Relaxed structures: P63mc PbI2(0001) [4H polytype] on F-43m GaAs(110)

5 cells of PbI2(0001) on 4 of GaAs(110), with [1-100] along [1-10]; the film is strained by +0.9% and −1.1% in the plane and +0.1% along its normal. The learned potential PET-MAD placed the film on the substrate, for up to three pairs of terminations. DFT then relaxed up to 6 Å on each side of the interface, with the rest of the substrate held and the rest of the film rigid, and the same atoms of each slab alone.

The interface (48 As, 48 Ga, 40 I and 20 Pb atoms), relaxed in r2SCAN+rVV10:
156
Lattice="-7.9899 0 0 -3.9949 -11.2994 0 0 0 64" pbc="T T F"
As -7.998 -10.071 6.703
As -4.003 -10.071 6.703
As -7.998 -4.421 6.703
As -4.003 -4.421 6.703
Ga -9.995 -8.879 7.372
Ga -6 -8.879 7.372
Ga -6 -3.229 7.372
Ga -2.005 -3.229 7.372
Ga -7.991 -11.285 8.856
Ga -3.996 -11.285 8.856
Ga -7.991 -5.635 8.856
Ga -3.996 -5.635 8.856
As -9.99 -7.053 8.956
As -5.995 -7.053 8.956
As -5.995 -1.403 8.956
As -2 -1.403 8.956
As -7.991 -9.912 10.922
As -3.996 -9.912 10.922
As -7.991 -4.263 10.922
As -3.996 -4.263 10.922
Ga -9.988 -8.489 10.954
Ga -5.992 -8.489 10.954
Ga -5.992 -2.839 10.954
Ga -1.998 -2.839 10.954
As -9.987 -7.062 12.935
As -5.992 -7.062 12.935
Ga -7.99 -5.65 12.935
Ga -3.995 -5.65 12.935
As -5.992 -1.412 12.935
As -1.998 -1.412 12.935
Ga -3.995 0 12.935
Ga 0 0 12.935
As -7.99 -9.887 14.933
As -3.995 -9.887 14.933
Ga -9.987 -8.475 14.933
Ga -5.992 -8.475 14.933
As -7.99 -4.237 14.933
As -3.995 -4.237 14.933
Ga -5.992 -2.825 14.933
Ga -1.998 -2.825 14.933
As -9.987 -7.062 16.93
As -5.992 -7.062 16.93
Ga -7.99 -5.65 16.93
Ga -3.995 -5.65 16.93
As -5.992 -1.412 16.93
As -1.998 -1.412 16.93
Ga -3.995 0 16.93
Ga 0 0 16.93
As -7.99 -9.887 18.928
As -3.995 -9.887 18.928
Ga -9.987 -8.475 18.928
Ga -5.992 -8.475 18.928
As -7.99 -4.237 18.928
As -3.995 -4.237 18.928
Ga -5.992 -2.825 18.928
Ga -1.998 -2.825 18.928
As -9.987 -7.062 20.925
As -5.992 -7.062 20.925
Ga -7.99 -5.65 20.925
Ga -3.995 -5.65 20.925
As -5.992 -1.412 20.925
As -1.998 -1.412 20.925
Ga -3.995 0 20.925
Ga 0 0 20.925
As -7.99 -9.887 22.923
As -3.995 -9.887 22.923
Ga -9.987 -8.475 22.923
Ga -5.992 -8.475 22.923
As -7.99 -4.237 22.923
As -3.995 -4.237 22.923
Ga -5.992 -2.825 22.923
Ga -1.998 -2.825 22.923
As -9.987 -7.081 24.939
As -5.995 -7.082 24.939
Ga -7.991 -5.657 24.908
Ga -3.997 -5.662 24.904
As -5.993 -1.432 24.94
As -2 -1.433 24.94
Ga -7.992 -0.012 24.905
Ga -3.997 -0.01 24.906
As -7.994 -9.879 26.912
As -3.998 -9.871 26.905
As -7.993 -4.217 26.909
As -3.999 -4.234 26.91
Ga -9.989 -8.452 26.998
Ga -5.998 -8.453 26.999
Ga -5.989 -2.801 27.001
Ga -2.008 -2.803 27
Ga -4 -6.056 28.497
Ga -7.995 -6.036 28.494
Ga -7.995 -0.396 28.485
Ga -4 -0.395 28.507
As -9.983 -7.245 29.15
As -6.006 -7.245 29.151
As -6 -1.594 29.153
As -1.999 -1.594 29.153
I -8.062 -9.85 32.202
I -8.041 -5.234 32.213
I -4.017 -3.102 32.277
I -3.978 -7.58 32.382
I -8.001 -0.694 32.354
Pb -6.683 -7.559 34.082
Pb -6.649 -3.035 34.143
Pb -2.691 -0.777 34.13
Pb -2.654 -5.283 34.202
Pb -10.626 -9.805 34.254
I -5.369 -9.792 36.008
I -5.344 -5.325 36.007
I -1.306 -2.994 36.037
I -9.253 -7.525 36.077
I -5.294 -0.824 36.066
I -7.944 -9.809 39.346
I -3.949 -7.549 39.346
I -7.944 -5.289 39.346
I -3.949 -3.029 39.346
I -7.944 -0.769 39.346
Pb -5.302 -9.808 41.227
Pb -9.297 -7.548 41.227
Pb -5.302 -5.288 41.227
Pb -1.307 -3.028 41.227
Pb -5.302 -0.769 41.227
I -10.645 -9.809 43.11
I -6.65 -7.549 43.11
I -2.655 -5.289 43.11
I -6.65 -3.029 43.11
I -2.655 -0.769 43.11
I -7.981 -9.807 46.417
I -3.986 -7.547 46.417
I -7.981 -5.287 46.417
I -3.986 -3.027 46.417
I -7.981 -0.768 46.417
Pb -10.627 -9.806 48.302
Pb -6.632 -7.546 48.302
Pb -2.637 -5.286 48.302
Pb -6.632 -3.026 48.302
Pb -2.637 -0.766 48.302
I -5.287 -9.808 50.187
I -9.282 -7.548 50.187
I -5.287 -5.288 50.187
I -1.292 -3.028 50.187
I -5.287 -0.768 50.187
I -7.917 -9.811 53.514
I -3.921 -7.551 53.514
I -7.917 -5.291 53.514
I -3.921 -3.031 53.514
I -7.917 -0.772 53.514
Pb -5.274 -9.81 55.393
Pb -9.269 -7.55 55.393
Pb -5.274 -5.29 55.393
Pb -1.279 -3.031 55.393
Pb -5.274 -0.771 55.393
I -10.621 -9.81 57.279
I -6.626 -7.55 57.279
I -2.631 -5.291 57.279
I -6.626 -3.031 57.279
I -2.631 -0.771 57.279

The strained slab of P63mc PbI2(0001) [4H polytype] alone (40 I and 20 Pb atoms), relaxed in r2SCAN+rVV10:
60
Lattice="-7.9899 0 0 -3.9949 -11.2994 0 0 0 38.4" pbc="T T F"
I -8.039 -9.805 6.686
I -4.044 -7.545 6.686
I -8.039 -5.285 6.686
I -4.044 -3.025 6.686
I -8.039 -0.765 6.686
Pb -10.68 -9.803 8.575
Pb -6.685 -7.543 8.575
Pb -2.69 -5.284 8.575
Pb -6.685 -3.024 8.575
Pb -2.69 -0.764 8.575
I -5.333 -9.803 10.455
I -9.328 -7.543 10.455
I -5.333 -5.283 10.455
I -1.338 -3.023 10.455
I -5.333 -0.763 10.455
I -7.962 -9.803 13.781
I -3.968 -7.543 13.781
I -7.963 -5.284 13.781
I -3.968 -3.024 13.781
I -7.963 -0.764 13.781
Pb -5.321 -9.803 15.662
Pb -9.316 -7.543 15.662
Pb -5.321 -5.283 15.662
Pb -1.326 -3.023 15.662
Pb -5.321 -0.763 15.662
I -10.664 -9.803 17.544
I -6.668 -7.543 17.544
I -2.674 -5.284 17.544
I -6.668 -3.024 17.544
I -2.674 -0.764 17.544
I -8 -9.802 20.851
I -4.005 -7.542 20.851
I -8 -5.282 20.851
I -4.005 -3.022 20.851
I -8 -0.762 20.851
Pb -10.645 -9.8 22.736
Pb -6.65 -7.54 22.736
Pb -2.655 -5.28 22.736
Pb -6.65 -3.021 22.736
Pb -2.655 -0.761 22.736
I -5.306 -9.802 24.621
I -9.301 -7.542 24.621
I -5.306 -5.282 24.621
I -1.311 -3.022 24.621
I -5.306 -0.762 24.621
I -7.935 -9.806 27.948
I -3.94 -7.546 27.948
I -7.935 -5.286 27.948
I -3.94 -3.026 27.948
I -7.935 -0.766 27.948
Pb -5.293 -9.805 29.828
Pb -9.287 -7.545 29.828
Pb -5.293 -5.285 29.828
Pb -1.298 -3.025 29.828
Pb -5.293 -0.765 29.828
I -10.639 -9.805 31.714
I -6.645 -7.545 31.714
I -2.65 -5.285 31.714
I -6.645 -3.025 31.714
I -2.65 -0.765 31.714
